Crystal record: Ba2BeAs2 (Cmc21)

Ba2BeAs2 was modelled from Sr2BeP2 (Cmc21; itself a constructed crystal) by replacing P by As, then replacing Sr by Ba.

The DFT code relaxed the cell in r2SCAN, with the DFT code's soft PAW datasets, plane waves to 500 eV, Gaussian smearing of 0.1 eV. A copy was also relaxed with the hybrid HSEsol and PBEsol.

Computing times, on virtual CPUs of a shared AMD EPYC server
Method | k-points | One run
r2SCAN | 7×4×7 | 2.3 min on 1 CPU
PBEsol | 7×4×7 | 82 s on 1 CPU
r2SCAN+SOC | 7×4×7 | 2.7 min on 4 CPUs
HSE06 | 7×4×7 | 2.7 min on 8 CPUs
HSEsol | 7×4×7 | 2.3 min on 8 CPUs
One run is the wall time to compute the 10-atom cell from scratch, at fixed geometry with those k-points, plus any analysis of its bands, orbitals and charges, which differs between methods.

HSEsol tends to make a metal's bands too wide and its moments too large, so a GGA is often nearer to measurement. HSEsol is HSE06's screened hybrid on PBEsol in place of PBE. The density of states is a broadened average over interpolated bands, and can be 20% or more from the value at the Fermi level itself.

The crystal is orthorhombic (Cmc21). Its primitive cell in JSON:
{"lattice_angstrom": [[4.2244, 0.0, 0.0], [0.0, 0.0, 7.9339], [2.1122, -9.1961, 0.0]], "species": ["Be", "Be", "As", "As", "As", "As", "Ba", "Ba", "Ba", "Ba"], "fractional": [[0.3782, 0.5722, 0.2436], [0.6218, 0.0722, 0.7564], [0.1519, 0.1971, 0.6962], [0.8481, 0.6971, 0.3038], [0.4183, 0.3083, 0.1633], [0.5817, 0.8083, 0.8367], [0.0276, 0.503, 0.9449], [0.9724, 0.003, 0.0551], [0.2162, 0.8097, 0.5675], [0.7838, 0.3097, 0.4325]]}

Method | Formation energy (eV/atom) | Volume per atom (Å³) | Density of states within 0.4 eV of E_F (states/eV per atom)
r2SCAN | −1.043 | 30.82 | 0.11
HSEsol | n/a | 29.73 | 0.07
PBEsol | −0.851 | 29.43 | 0.17

It has no band gap in r2SCAN. It has none in HSEsol either.

At 0 K, r2SCAN finds no imaginary vibration at the zone centre.